Relaxed structures from a DFT study of interstitial H in amorphous In-Ga-Zn oxide (In:Ga:Zn = 3:1:1)

They can include metastable forms and reference structures, such as a clean host or a free molecule. Learned potentials proposed many of the starting structures, and made any amorphous part.

A periodic cell (Ga14HIn42O98Zn14, charge -1), relaxed in r2SCAN:
169
Lattice="13.0419 0 0 0 13.0419 0 0 0 13.0419" pbc="T T T"
O 3.025 4.24 0.11
In 7.919 12.549 0.092
O 1.548 6.901 0.303
In 6.825 9.61 0.343
O 9.966 12.218 0.398
O 9.02 9.481 0.702
O 11.386 1.511 0.77
In 5.008 4.445 0.792
O 7.495 4.464 0.913
O 4.97 6.554 0.854
In 3.274 8.129 0.91
O 11.279 4.66 1.04
O 6.285 11.539 1.023
O 5.644 2.46 1.097
In 12.741 6.283 1.141
Ga 9.408 4.861 1.327
In 1.469 11.073 1.253
O 1.34 2.576 1.432
O 8.102 0.975 1.739
O 3.895 0.5 1.802
In 12.447 3.054 1.767
Ga 7.43 2.769 1.911
In 6.928 6.815 1.897
Zn 2.27 4.196 2.016
O 9.139 6.58 2.037
In 9.921 10.741 2.027
O 3.283 10.241 2.121
O 9.276 3.332 2.429
O 6.613 8.813 2.365
In 4.78 11.707 2.413
O 1.034 12.748 2.378
Zn 2.129 1.171 2.482
In 10.108 1.177 2.489
O 0.54 4.886 2.528
O 4.017 4.238 2.738
O 3.093 7.423 2.842
O 0.174 10.293 2.805
O 12.239 7.225 3.038
In 4.725 2.028 3.196
O 10.894 12.32 3.17
O 8.287 11.364 3.342
Zn 10.077 7.441 3.472
O 10.376 9.365 3.547
Zn 7.467 0.183 3.582
O 11.616 2.327 3.563
O 6.641 2.71 3.613
O 6.279 5.848 3.603
O 5.599 0.091 3.77
In 12.874 12.125 3.843
In 3.47 9.176 3.908
Ga 13.025 5.831 4.017
In 4.184 5.968 3.983
O 2.9 1.826 4.093
In 12.347 9.132 4.196
In 7.135 9.767 4.153
O 5.101 10.489 4.243
Zn 10.335 3.708 4.356
O 9.075 0.792 4.537
O 11.536 5.185 4.832
In 6.654 4.256 5.004
O 1.498 5.782 5.117
In 9.789 11.809 5.056
O 8.692 4.024 5.294
O 1.935 9.639 5.26
Zn 12.386 1.948 5.363
O 9.612 7.332 5.427
O 3.776 7.575 5.37
Zn 4.975 12.123 5.388
O 0.336 0.209 5.6
O 4.695 4.669 5.58
O 11.817 11.089 5.577
O 12.793 7.881 5.74
O 6.756 8.367 5.669
O 0.924 2.851 5.855
O 8.477 10.424 5.898
O 3.134 12.39 5.85
In 2.375 1.303 6.077
Zn 8.689 5.77 6.125
In 1.813 7.674 6.14
O 10.881 2.607 6.331
In 8.977 1.78 6.428
Ga 1.161 4.513 6.441
O 6.399 12.779 6.448
In 11.339 6.611 6.453
Zn 5.064 8.495 6.458
Zn 8.504 8.598 6.533
O 4.297 2.121 6.631
Ga 2.604 10.814 6.564
O 7.054 2.491 6.9
Ga 12.828 12.004 6.904
O 7.04 5.512 7.078
O 9.346 12.798 7.148
Ga 4.181 3.913 7.15
O 4.215 10.166 7.177
Zn 7.679 11.603 7.236
Ga 5.749 1.216 7.281
O 12.754 5.191 7.426
O 9.979 5.439 7.595
O 1.098 10.911 7.614
O 2.478 4.333 7.684
In 11.155 3.718 8.125
O 1.71 7.297 8.139
O 2.139 1.225 8.272
O 4.637 7.681 8.258
O 8.355 8.018 8.371
O 12.115 12.829 8.375
In 7.373 3.907 8.456
O 11.414 7.735 8.511
O 9.281 2.739 8.642
In 6.539 6.887 8.613
O 5.213 4.17 8.66
O 6.92 10.813 8.827
O 5.397 0.767 9.015
Zn 1.642 2.989 8.963
O 12.693 2.703 9.062
In 12.992 6.426 9.09
In 4.951 9.838 9.129
In 10.159 12.491 9.113
O 9.957 10.454 9.257
In 9.68 6.55 9.386
Ga 3.041 7.548 9.395
Zn 1.289 10.395 9.512
In 3.411 0.217 9.586
Ga 12.671 0.984 9.725
Ga 11.149 9.163 9.712
O 7.829 5.608 9.849
O 2.958 9.335 9.944
O 11.321 5.243 9.959
O 8.487 0.248 10.067
In 8.137 9.525 10.062
O 6.287 8.364 10.225
Ga 8.736 2.031 10.317
O 1.803 12.07 10.263
In 6.531 12.433 10.271
O 7.079 2.94 10.374
O 12.766 9.584 10.399
O 4.597 11.525 10.357
In 4.733 3.388 10.512
O 2.53 3.804 10.512
O 1.026 6.964 10.676
O 11.21 0.382 10.813
O 3.714 6.606 10.819
O 9.814 8.23 10.782
O 0.755 1.275 11.114
O 3.876 1.614 11.253
O 9.52 3.064 11.619
O 7.514 10.83 11.646
In 7.786 4.5 11.741
In 11.238 4.296 11.837
O 5.671 4.835 11.787
In 2.101 5.534 11.755
In 5.488 7.13 11.835
Zn 3.535 10.387 11.75
O 6.506 0.52 12.044
In 0.394 8.435 12.034
Ga 1.478 12.768 11.95
In 1.79 2.671 12.287
O 0.241 4.295 12.32
O 9.509 5.586 12.463
Ga 11.479 0.03 12.668
O 4.743 9.038 12.673
O 3.038 11.98 12.783
O 13.033 12.025 12.814
In 4.65 0.651 12.946
O 7.357 7.511 12.857
In 9.591 7.691 12.896
O 1.876 9.534 12.902
H 2.144 0.978 13.011
O 11.743 7.648 12.975

A periodic cell (Ga14HIn42O98Zn14, charge -1), relaxed in HSE06:
169
Lattice="13.0419 0 0 0 13.0419 0 0 0 13.0419" pbc="T T T"
O 2.976 4.333 0.129
In 7.873 12.56 0.133
O 1.519 6.93 0.31
In 6.871 9.582 0.349
O 9.896 12.21 0.426
O 9.056 9.46 0.7
O 11.335 1.48 0.816
In 4.952 4.494 0.802
O 4.985 6.579 0.849
O 7.517 4.436 0.89
In 3.251 8.151 0.906
O 11.271 4.648 1.032
O 5.61 2.524 1.093
In 12.735 6.271 1.146
O 6.397 11.449 1.114
Ga 9.403 4.854 1.324
In 1.451 11.093 1.266
O 1.257 2.536 1.404
O 3.945 0.446 1.761
O 8.078 0.992 1.773
In 12.389 3.029 1.793
Ga 7.428 2.783 1.917
In 6.941 6.821 1.889
Zn 2.229 4.143 2.016
O 9.13 6.559 2.048
O 3.283 10.27 2.106
In 9.872 10.737 2.053
O 0.95 12.775 2.338
Zn 2.158 1.119 2.388
O 9.273 3.341 2.45
O 6.687 8.797 2.383
In 4.821 11.697 2.373
In 10.078 1.16 2.534
O 0.508 4.861 2.527
O 3.975 4.25 2.742
O 3.127 7.448 2.826
O 0.243 10.306 2.884
O 12.255 7.212 3.041
In 4.719 2.003 3.182
O 10.876 12.303 3.178
O 8.295 11.358 3.403
Zn 10.062 7.431 3.482
O 10.397 9.347 3.526
O 11.586 2.32 3.589
O 6.608 2.727 3.597
O 6.265 5.84 3.564
O 5.592 0.091 3.739
Zn 7.465 0.182 3.651
In 3.465 9.19 3.889
In 12.855 12.139 3.852
O 2.89 1.782 4.037
Ga 13.019 5.811 4.015
In 4.187 5.973 3.969
In 12.343 9.117 4.183
In 7.127 9.766 4.172
O 5.099 10.479 4.215
Zn 10.315 3.713 4.361
O 9.092 0.787 4.58
O 11.536 5.181 4.841
In 6.667 4.281 4.96
O 1.477 5.785 5.125
In 9.785 11.803 5.09
O 8.674 4.029 5.297
O 3.767 7.565 5.349
O 1.972 9.621 5.267
Zn 4.971 12.12 5.35
Zn 12.396 1.969 5.38
O 9.623 7.316 5.444
O 0.333 0.213 5.601
O 4.729 4.676 5.563
O 11.795 11.127 5.593
O 12.791 7.892 5.742
O 6.751 8.384 5.681
O 0.955 2.857 5.84
O 8.492 10.418 5.928
O 3.146 12.389 5.859
In 2.398 1.304 6.043
In 1.812 7.673 6.131
Zn 8.711 5.749 6.164
O 6.476 12.771 6.308
O 10.898 2.61 6.38
Ga 1.178 4.512 6.448
In 9.016 1.758 6.481
In 11.357 6.602 6.45
Zn 5.044 8.487 6.455
Zn 8.508 8.591 6.536
O 4.344 2.099 6.582
Ga 2.607 10.813 6.558
O 7.104 2.449 6.949
Ga 12.815 12.029 6.92
Ga 4.215 3.884 7.112
O 7.059 5.507 7.11
Ga 5.795 1.162 7.211
O 4.2 10.155 7.204
O 9.345 12.794 7.198
Zn 7.656 11.597 7.25
O 12.776 5.177 7.448
O 10.023 5.439 7.605
O 1.073 10.887 7.561
O 2.516 4.307 7.659
O 1.726 7.275 8.127
O 2.186 1.239 8.235
In 11.184 3.712 8.167
O 4.668 7.668 8.257
O 8.362 8.019 8.385
O 12.117 12.843 8.413
In 7.375 3.893 8.466
O 11.419 7.741 8.517
O 5.221 4.161 8.631
In 6.563 6.889 8.623
O 9.313 2.748 8.668
O 6.905 10.801 8.849
O 5.428 0.501 8.853
Zn 1.678 2.979 8.946
O 12.723 2.69 9.137
In 12.99 6.443 9.085
In 4.942 9.848 9.151
In 10.154 12.496 9.15
O 9.955 10.465 9.304
In 9.684 6.549 9.38
Ga 3.075 7.537 9.362
Zn 1.294 10.318 9.436
In 3.442 0.194 9.525
Ga 11.141 9.162 9.722
Ga 12.681 0.981 9.792
O 7.842 5.607 9.852
O 2.959 9.31 9.922
O 11.325 5.251 9.958
O 8.486 0.254 10.117
In 8.129 9.526 10.07
O 1.736 12.069 10.091
O 6.281 8.356 10.232
Ga 8.745 2.041 10.329
In 6.514 12.416 10.311
O 7.101 2.952 10.377
O 12.765 9.574 10.397
O 4.564 11.498 10.416
In 4.665 3.516 10.488
O 2.489 3.826 10.535
O 0.992 6.974 10.681
O 11.209 0.387 10.844
O 3.712 6.594 10.803
O 9.81 8.221 10.778
O 4.059 1.616 10.979
O 0.764 1.2 11.258
O 9.532 3.078 11.626
In 7.779 4.499 11.736
O 7.503 10.813 11.651
In 11.216 4.329 11.834
O 5.662 4.854 11.795
In 2.075 5.582 11.758
In 5.472 7.157 11.842
Zn 3.524 10.439 11.809
Ga 1.299 12.545 11.793
In 0.376 8.441 12.042
O 6.441 0.469 12.096
In 1.717 2.74 12.296
O 0.212 4.324 12.296
O 9.502 5.596 12.463
Ga 11.406 0.013 12.705
O 4.721 9.055 12.693
O 12.909 11.941 12.794
O 2.783 12.055 12.758
In 4.599 0.941 12.897
O 7.354 7.515 12.855
In 9.602 7.686 12.886
O 1.849 9.54 12.915
H 2.796 1.51 13.038
O 11.745 7.632 12.982

A periodic cell (Ga14HIn42O98Zn14, charge -1), relaxed in r2SCAN:
169
Lattice="13.0419 0 0 0 13.0419 0 0 0 13.0419" pbc="T T T"
In 4.725 0.674 0.046
In 7.926 12.628 0.086
O 2.998 4.249 0.178
O 1.698 6.896 0.207
In 6.883 9.686 0.384
O 9.925 12.211 0.417
O 5.058 6.51 0.709
O 9.104 9.497 0.697
O 11.361 1.436 0.799
In 5.008 4.381 0.821
In 3.377 8.092 0.847
O 7.519 4.415 0.939
In 12.938 6.03 0.944
O 11.301 4.547 1.033
O 6.24 11.641 1.008
O 1.443 2.304 1.234
O 5.634 2.371 1.249
Ga 9.442 4.823 1.338
In 1.472 11.054 1.296
In 12.532 2.899 1.688
O 8.121 0.977 1.785
O 3.869 0.417 1.878
In 6.918 6.841 1.851
Ga 7.452 2.766 1.971
Zn 2.344 3.924 2.056
O 9.124 6.543 2.061
O 3.311 10.284 2.134
In 9.929 10.743 2.061
O 6.658 8.851 2.403
O 0.948 12.718 2.424
O 9.29 3.333 2.509
O 0.611 4.592 2.488
In 4.837 11.693 2.514
Zn 2.127 1.051 2.588
In 10.128 1.182 2.552
O 0.118 10.278 2.744
O 4.069 4.212 2.779
O 12.802 7.112 2.783
O 3.262 7.427 2.787
O 10.871 12.293 3.2
In 4.755 2.004 3.286
O 8.293 11.351 3.392
O 11.68 2.319 3.544
O 10.4 9.218 3.469
Zn 7.498 0.195 3.613
O 6.301 5.883 3.577
Zn 9.683 7.447 3.604
O 6.68 2.694 3.682
O 5.634 0.089 3.877
Ga 0.104 5.692 3.886
In 12.393 8.834 3.866
In 3.516 9.165 3.884
In 12.837 12.018 3.912
In 4.202 5.96 4.001
O 2.87 1.922 4.086
In 7.142 9.766 4.226
O 5.121 10.491 4.309
Zn 10.384 3.744 4.362
O 9.091 0.814 4.59
O 11.542 5.308 4.664
In 6.723 4.309 4.963
O 1.569 5.754 5.056
In 9.786 11.842 5.126
O 1.968 9.661 5.202
Zn 12.441 1.942 5.327
O 8.726 4.079 5.344
O 3.775 7.58 5.365
O 9.558 7.364 5.52
Zn 4.996 12.106 5.506
O 0.386 0.222 5.594
O 4.799 4.723 5.614
O 12.793 7.913 5.644
O 11.759 11.191 5.644
O 6.743 8.377 5.741
O 3.116 12.412 5.771
O 0.948 2.85 5.947
O 8.454 10.449 5.96
In 2.393 1.308 6.09
In 1.793 7.701 6.082
O 10.96 2.696 6.279
Zn 8.71 5.78 6.263
Ga 1.239 4.54 6.422
In 11.399 6.616 6.383
In 9.069 1.825 6.489
Zn 5.026 8.518 6.489
Ga 2.584 10.844 6.508
O 4.316 2.148 6.594
Zn 8.467 8.631 6.651
O 6.265 12.795 6.708
Ga 12.816 12.061 6.917
O 7.126 2.489 6.98
Ga 4.244 3.939 7.157
O 4.215 10.258 7.158
O 9.359 12.825 7.184
O 7.088 5.595 7.255
Zn 7.702 11.682 7.285
Ga 5.736 1.329 7.413
O 12.841 5.218 7.4
O 10.139 5.445 7.554
O 1.094 10.938 7.572
O 2.548 4.402 7.674
O 1.7 7.437 8.094
In 11.303 3.704 8.155
O 2.196 1.264 8.32
O 4.584 7.775 8.277
O 12.127 12.911 8.367
In 7.45 3.945 8.476
O 11.415 7.75 8.521
O 8.35 8.001 8.467
O 9.482 2.625 8.61
O 5.27 4.046 8.662
In 6.453 6.982 8.728
Zn 1.692 3.07 8.922
O 6.925 10.963 8.889
In 13.038 6.494 9.07
In 4.918 9.97 9.121
In 10.204 12.523 9.142
O 5.31 1.051 9.218
O 12.811 2.643 9.187
O 9.973 10.479 9.302
In 9.701 6.518 9.396
Ga 2.991 7.647 9.435
Zn 1.237 10.4 9.451
H 8.812 4.932 9.609
In 3.316 0.235 9.71
Ga 11.146 9.155 9.743
Ga 12.861 0.881 9.807
O 11.473 5.254 9.947
O 2.924 9.462 9.965
O 8.544 0.271 10.147
In 8.141 9.6 10.104
O 1.428 12.245 10.103
O 6.221 8.679 10.206
Ga 8.895 2.057 10.305
O 7.239 2.945 10.304
In 6.538 12.529 10.304
In 4.877 3.053 10.447
O 12.789 9.541 10.41
O 4.522 11.654 10.394
O 2.626 3.787 10.484
O 7.05 6.105 10.506
O 1.228 6.993 10.587
O 11.32 0.304 10.833
O 3.853 6.718 10.795
O 9.819 8.227 10.797
O 0.692 1.245 11.48
O 3.678 1.537 11.479
O 9.593 3.061 11.655
In 2.347 5.56 11.69
In 5.679 7.198 11.745
O 7.522 10.933 11.697
In 11.25 4.348 11.83
In 7.728 4.501 11.75
Zn 3.543 10.418 11.83
O 5.596 4.307 11.903
Ga 1.252 12.567 11.91
In 0.474 8.384 12.028
O 6.499 0.636 12.051
In 1.86 2.747 12.217
O 0.287 4.417 12.358
O 9.498 5.579 12.495
O 4.805 9.116 12.697
Ga 11.433 13.019 12.691
O 2.821 12.104 12.753
O 11.837 7.475 12.883
O 7.427 7.639 12.928
In 9.665 7.684 12.911
O 1.926 9.547 12.902
O 12.912 11.867 12.882

A periodic cell (Ga14HIn42O98Zn14, charge -1), relaxed in HSE06:
169
Lattice="13.0419 0 0 0 13.0419 0 0 0 13.0419" pbc="T T T"
In 4.757 0.829 0.045
O 2.983 4.215 0.15
In 7.922 12.611 0.117
O 1.706 6.854 0.197
In 6.93 9.675 0.409
O 9.907 12.2 0.44
O 5.074 6.493 0.694
O 9.15 9.485 0.701
O 11.335 1.428 0.827
In 4.979 4.391 0.82
In 3.347 8.09 0.84
O 7.545 4.39 0.927
In 12.942 6.001 0.924
O 11.294 4.542 1.016
O 6.337 11.583 1.089
O 1.401 2.291 1.195
O 5.631 2.402 1.285
Ga 9.44 4.823 1.335
In 1.464 11.07 1.299
In 12.502 2.894 1.685
O 3.895 0.426 1.826
O 8.131 0.988 1.799
In 6.924 6.842 1.835
Ga 7.467 2.773 1.983
Zn 2.324 3.906 2.022
O 9.106 6.527 2.073
In 9.92 10.737 2.084
O 3.299 10.317 2.154
O 6.739 8.832 2.423
Zn 2.136 1.034 2.525
O 9.296 3.343 2.53
O 0.593 4.569 2.475
In 4.834 11.699 2.472
O 0.933 12.711 2.451
In 10.128 1.175 2.587
O 4.035 4.23 2.769
O 12.846 7.087 2.751
O 3.307 7.46 2.776
O 0.165 10.286 2.793
O 10.873 12.283 3.216
In 4.757 2.001 3.295
O 10.438 9.198 3.442
O 8.315 11.337 3.426
O 11.675 2.32 3.544
O 6.284 5.881 3.541
Zn 7.505 0.172 3.603
Zn 9.655 7.461 3.604
O 6.67 2.701 3.679
O 5.632 0.087 3.84
In 12.414 8.794 3.805
Ga 0.107 5.675 3.87
In 3.515 9.186 3.885
In 12.833 12.015 3.944
In 4.205 5.97 3.984
O 2.876 1.879 4.055
In 7.128 9.775 4.238
O 5.123 10.5 4.281
Zn 10.363 3.759 4.366
O 9.088 0.804 4.611
O 11.54 5.323 4.644
In 6.727 4.332 4.907
O 1.556 5.755 5.049
In 9.784 11.846 5.149
O 1.997 9.649 5.226
Zn 12.447 1.962 5.327
O 8.697 4.12 5.348
O 3.765 7.571 5.347
O 9.549 7.376 5.524
Zn 4.986 12.127 5.467
O 0.384 0.234 5.619
O 4.829 4.739 5.599
O 12.801 7.915 5.605
O 6.736 8.399 5.745
O 11.744 11.253 5.687
O 3.115 12.405 5.791
O 0.97 2.856 5.928
O 8.451 10.465 5.974
In 2.403 1.302 6.074
In 1.792 7.698 6.075
O 10.945 2.713 6.268
Zn 8.694 5.801 6.289
In 11.402 6.636 6.344
Ga 1.239 4.545 6.415
In 9.077 1.813 6.509
Zn 5.013 8.483 6.501
Ga 2.59 10.839 6.529
O 4.335 2.143 6.552
Zn 8.454 8.645 6.661
O 6.231 12.786 6.71
O 7.147 2.449 7.007
Ga 12.822 12.095 6.958
Ga 4.249 3.928 7.117
O 4.2 10.224 7.193
O 9.357 12.833 7.204
O 7.098 5.613 7.317
Zn 7.68 11.696 7.287
Ga 5.727 1.323 7.422
O 12.846 5.244 7.379
O 10.163 5.485 7.536
O 2.559 4.39 7.645
O 1.083 10.935 7.568
In 11.286 3.754 8.124
O 1.726 7.431 8.085
O 2.249 1.256 8.299
O 4.627 7.746 8.295
O 12.125 12.915 8.436
In 7.425 3.932 8.461
O 11.432 7.778 8.52
O 8.357 8.021 8.49
O 9.497 2.668 8.604
O 5.255 3.991 8.634
In 6.487 6.986 8.786
Zn 1.712 3.039 8.889
O 6.939 10.972 8.911
In 0.003 6.514 9.046
O 12.79 2.706 9.143
In 4.931 9.972 9.137
O 5.304 1.043 9.227
In 10.177 12.52 9.153
O 9.989 10.493 9.348
In 9.74 6.548 9.373
Ga 3.033 7.62 9.422
Zn 1.27 10.331 9.432
H 8.777 5.041 9.638
In 3.322 0.21 9.714
Ga 12.707 1.009 9.833
Ga 11.158 9.162 9.762
O 11.483 5.287 9.935
O 2.964 9.415 9.977
O 8.522 0.303 10.113
In 8.149 9.618 10.121
O 1.586 12.107 10.122
O 6.237 8.694 10.221
Ga 8.91 2.081 10.291
O 7.266 2.969 10.279
In 6.541 12.529 10.324
In 4.837 3.052 10.418
O 12.806 9.515 10.42
O 4.556 11.644 10.408
O 2.604 3.77 10.474
O 6.928 6.069 10.569
O 1.218 6.964 10.579
O 3.85 6.691 10.806
O 9.828 8.234 10.8
O 11.228 0.392 10.862
O 0.724 1.204 11.37
O 3.66 1.531 11.473
O 9.604 3.092 11.634
In 2.339 5.54 11.672
O 7.542 10.933 11.715
In 11.226 4.397 11.813
In 7.707 4.494 11.751
In 5.653 7.258 11.765
Zn 3.525 10.434 11.845
O 5.606 4.136 11.945
Ga 1.225 12.513 11.855
In 0.482 8.349 12.023
O 6.511 0.608 12.082
In 1.818 2.732 12.189
O 0.261 4.393 12.338
O 9.486 5.595 12.498
O 4.79 9.116 12.729
Ga 11.396 13.024 12.713
O 2.743 12.066 12.783
O 11.848 7.448 12.877
O 7.428 7.66 12.929
In 9.676 7.684 12.901
O 1.89 9.508 12.947
O 12.871 11.891 12.853

A periodic cell (Ga14HIn42O98Zn14, charge -1), relaxed in r2SCAN:
169
Lattice="13.0419 0 0 0 13.0419 0 0 0 13.0419" pbc="T T T"
O 3.008 4.144 0.077
In 7.987 12.566 0.115
O 1.685 7.065 0.274
O 10.042 12.227 0.296
In 6.882 9.649 0.372
O 9.083 9.516 0.707
In 4.976 4.491 0.775
O 4.968 6.601 0.825
O 7.471 4.551 0.948
In 3.345 8.22 0.918
O 11.333 1.443 1.016
O 5.681 2.522 1.048
In 12.887 6.199 1.026
O 6.299 11.58 1.038
O 11.277 4.634 1.102
In 1.418 11.085 1.215
O 1.267 2.399 1.358
Ga 9.419 4.885 1.365
O 3.893 0.62 1.735
O 8.066 0.99 1.771
Ga 7.423 2.811 1.914
In 12.403 3.021 1.873
In 6.916 6.806 1.872
Zn 2.269 4.019 1.965
In 10.089 10.771 1.979
O 9.121 6.599 2.078
O 3.289 10.208 2.052
In 4.708 11.774 2.349
O 6.643 8.812 2.363
Zn 2.091 1.094 2.482
O 9.227 3.363 2.461
O 0.58 4.746 2.532
O 12.803 10.38 2.465
In 10.02 1.249 2.637
O 4.003 4.237 2.71
O 3.163 7.442 2.841
O 1.555 12.394 2.819
O 12.655 7.254 2.89
In 4.7 2.083 3.187
O 10.865 12.387 3.215
O 8.335 11.384 3.326
O 10.326 9.312 3.52
Zn 7.426 0.155 3.576
O 6.612 2.751 3.607
O 6.255 5.875 3.608
Zn 9.737 7.507 3.601
O 5.541 0.131 3.739
O 11.587 2.362 3.701
In 12.842 12.117 3.76
Ga 0.071 5.829 3.948
In 3.539 9.183 3.895
In 4.156 5.955 3.993
In 12.342 9.052 3.978
O 2.852 1.898 4.067
In 7.145 9.819 4.126
O 5.107 10.547 4.177
Zn 10.402 3.768 4.498
O 9.014 0.804 4.6
O 11.577 5.296 4.783
In 6.684 4.298 4.99
O 1.531 5.77 5.121
In 9.776 11.816 5.061
O 1.965 9.702 5.194
O 8.711 4.038 5.342
O 3.766 7.578 5.383
O 11.842 11.002 5.436
Zn 4.995 12.134 5.366
Zn 12.356 1.874 5.472
O 9.585 7.336 5.523
O 0.346 0.165 5.55
O 4.692 4.603 5.551
O 6.755 8.406 5.63
O 12.779 7.931 5.663
O 8.467 10.453 5.917
In 2.344 1.293 6.024
O 0.889 2.814 5.967
O 3.203 12.445 5.983
In 1.784 7.723 6.094
Zn 8.711 5.755 6.242
O 10.892 2.627 6.435
Ga 1.16 4.517 6.434
O 6.447 12.812 6.384
In 8.972 1.791 6.5
In 11.386 6.628 6.464
Zn 5.08 8.458 6.468
Zn 8.46 8.636 6.572
Ga 2.659 10.813 6.55
O 4.198 2.091 6.792
Ga 12.857 11.837 6.753
O 7.023 2.518 6.909
O 7.018 5.535 7.101
O 4.278 10.179 7.131
Ga 4.185 3.929 7.156
O 9.363 12.82 7.21
Ga 5.747 1.207 7.253
Zn 7.701 11.654 7.269
O 12.768 5.142 7.472
O 10.052 5.429 7.633
O 1.158 10.891 7.615
O 2.476 4.335 7.68
O 1.699 7.302 8.082
O 12.137 12.71 8.161
In 11.207 3.656 8.266
O 4.626 7.732 8.285
O 1.955 1.149 8.396
O 8.356 8.014 8.391
In 7.34 3.924 8.479
O 11.454 7.726 8.548
O 9.255 2.763 8.695
O 5.182 4.256 8.669
In 6.519 6.901 8.656
O 6.913 10.838 8.84
Zn 1.623 3.053 8.928
O 5.449 0.686 8.973
In 13.027 6.41 9.123
In 4.938 9.86 9.117
O 12.769 2.45 9.183
In 10.279 12.526 9.172
O 9.972 10.472 9.252
Ga 0.146 0.583 9.384
In 9.712 6.54 9.408
Ga 2.951 7.614 9.42
In 3.469 0.28 9.604
Zn 1.266 10.511 9.566
Ga 11.166 9.184 9.724
O 7.843 5.625 9.868
O 2.916 9.437 9.902
O 11.375 5.172 9.989
In 8.162 9.541 10.062
O 8.587 0.251 10.152
O 6.299 8.416 10.225
O 1.447 12.42 10.239
O 4.529 11.572 10.347
In 6.574 12.424 10.294
Ga 8.643 2.055 10.366
O 6.994 2.964 10.362
O 12.769 9.647 10.422
In 4.678 3.505 10.529
O 2.435 3.842 10.512
O 1.168 7.069 10.604
O 11.632 0.143 10.712
H 12.326 2.328 10.845
O 3.772 6.654 10.78
O 9.838 8.232 10.784
O 3.962 1.661 11.188
O 7.524 10.844 11.648
O 9.389 3.085 11.685
O 12.299 2.435 11.823
In 7.777 4.534 11.772
O 5.667 4.901 11.792
In 2.201 5.616 11.796
In 5.517 7.205 11.833
Zn 3.563 10.502 11.807
In 11.25 4.279 11.932
Ga 1.535 0.066 12.045
O 6.591 0.541 12.035
In 0.445 8.469 12.028
In 1.491 2.707 12.206
O 0.32 4.77 12.462
O 9.532 5.613 12.508
Ga 11.536 0.221 12.637
O 4.78 9.129 12.659
O 3.043 12.221 12.711
O 1.906 9.697 12.779
In 4.757 0.82 12.925
O 7.388 7.557 12.856
In 9.657 7.718 12.914
O 11.811 7.643 12.954
O 0.131 12.361 13.021
